Relaxed structures from a DFT study of F on O's site next to Zr on Si's site in SiO2 (P3221)

They can include metastable forms, forms that only their symmetry keeps from distorting, and reference structures, such as a clean host or a free molecule. Many lattices were held, and may come from another functional. Learned potentials proposed many of the starting structures, and made any amorphous part.

A supercell with the defect (1 F, 95 O, 47 Si and 1 Zr atoms, charge +1), relaxed in r2SCAN:
144
Lattice="-12.2981 4.2602 0 -2.4596 -12.7805 0 7.3788 4.2602 10.8321" pbc="T T T"
Si -6.036 -10.536 0.022
Si -13.465 -6.318 0.002
Si -1.204 -2.057 0.007
Si -6.062 -2.037 0.005
Si -8.526 -6.24 0.052
Si -8.456 2.342 0.054
O -9.473 -1.662 0.546
O -4.558 -10.29 0.614
O -11.99 -6.043 0.594
O -2.169 -6.002 0.638
O -6.969 2.33 0.621
O -12.006 2.408 0.58
O -7.071 -5.998 0.699
O -4.625 -1.744 0.659
O -7.082 -2.543 1.145
O -11.954 -2.299 1.1
O -9.527 1.79 1.116
O -2.131 -11.078 1.201
O -4.616 -6.778 1.166
O -9.538 -6.736 1.212
O -2.17 -2.462 1.232
O -4.519 1.745 1.245
Si -3.595 -10.786 1.815
Si -11.022 -6.506 1.804
Si -6.059 -6.536 1.841
Si -1.121 -6.483 1.765
Si -8.544 -2.236 1.758
Si -3.642 -2.244 1.849
Si -11.001 1.99 1.775
Si -5.993 1.94 1.859
O -1.516 -7.951 2.313
O -9.16 -3.594 2.365
O -11.475 0.592 2.422
O -11.556 -7.872 2.476
O -6.596 -7.924 2.469
O -4.177 -3.629 2.472
O -6.502 0.567 2.523
O -1.719 0.656 2.498
O -3.488 -9.624 2.934
O -11.01 -5.359 2.944
O -8.456 -1.132 2.93
O 1.34 -1.132 2.919
O -5.974 -5.449 3.033
O -1.072 -5.413 2.979
O -3.593 -1.125 3.01
O -6.045 3.127 2.953
Si -2.49 -8.489 3.489
Si -7.571 -8.512 3.615
Si -0.133 -4.252 3.597
Si -10.063 -4.212 3.56
Si -7.516 -0.027 3.638
Si -10.042 4.264 3.617
Si -5.07 -4.272 3.66
Si -2.651 0.014 3.651
O -3.346 -7.234 4.023
O -8.491 -7.346 4.243
O -10.978 -3.06 4.221
O -1.071 -3.081 4.187
O -8.454 1.147 4.226
O -6.034 -3.156 4.311
O -3.605 1.133 4.316
O 1.299 1.12 4.298
O -1.606 -9.087 4.706
O -9.112 -4.833 4.711
O -4.093 -4.855 4.815
O 0.796 -4.826 4.793
O -6.649 -0.664 4.838
O -1.709 -0.606 4.813
O -9.107 3.624 4.77
O -4.235 3.624 4.808
Si -3.451 -6.249 5.294
Si -8.576 -6.199 5.37
Si 1.349 -6.215 5.4
Si -1.16 -2.009 5.394
Si -8.562 2.247 5.407
Si 1.309 2.31 5.393
Si -6.091 -2.037 5.477
Si -3.73 2.252 5.464
F -7.124 -5.894 5.934
O -2.012 -5.988 5.989
O -9.458 -1.774 5.982
O 0.295 -1.771 6.045
O 2.776 2.485 6.028
O -4.617 -1.777 6.078
O -7.115 2.492 6.087
O -2.278 2.558 6.124
O -4.362 -7.006 6.396
O -2.149 -2.565 6.545
O 0.418 -6.701 6.636
O 2.743 -2.541 6.566
O 0.278 1.969 6.605
O -7.051 6.104 6.592
O -7.059 -2.538 6.673
O -4.691 1.738 6.658
Si -1.062 -6.454 7.207
Si -8.559 -2.309 7.221
Si -3.584 -2.264 7.218
Si 1.293 -2.272 7.214
Si 3.764 1.999 7.212
Si -1.19 2.122 7.219
Si -6.185 1.879 7.258
O -4.564 4.68 7.693
O 3.163 -7.958 7.807
O -6.717 0.454 7.782
O 3.277 0.588 7.828
O -1.577 -7.848 7.877
O -4.109 -3.618 7.921
O 0.782 -3.639 7.894
O -1.576 0.782 7.998
Zr -2.768 5.342 8.029
O -3.44 -1.087 8.318
O -1.22 3.435 8.272
O 3.71 -5.49 8.429
O -1.102 -5.366 8.397
O 1.363 -1.128 8.354
O 3.752 3.095 8.401
O -6.208 2.851 8.57
O -5.655 -5.654 8.652
Si 2.271 -8.557 9.014
Si -7.611 -0.093 9.023
Si 2.328 -0.012 8.996
Si -5.326 4.118 9.005
Si -0.048 4.332 9.025
Si -4.95 -4.277 9.125
Si -0.146 -4.245 9.067
Si -2.563 0.038 9.052
O 1.411 1.162 9.629
O -1.088 5.502 9.598
O 1.366 -7.413 9.704
O -6.014 -3.225 9.712
O 3.819 -3.164 9.678
O -1.072 -3.101 9.72
O -3.546 1.159 9.67
O -6.172 5.251 9.758
O -4.028 3.716 9.967
O 5.7 3.57 10.134
O 0.772 -4.906 10.222
O -6.637 -0.706 10.157
O -1.662 -0.596 10.228
O 3.233 -0.645 10.171
O 0.731 3.607 10.196
O -3.911 -4.73 10.308
Si 3.757 -2.025 10.824
Si -3.563 2.35 10.757
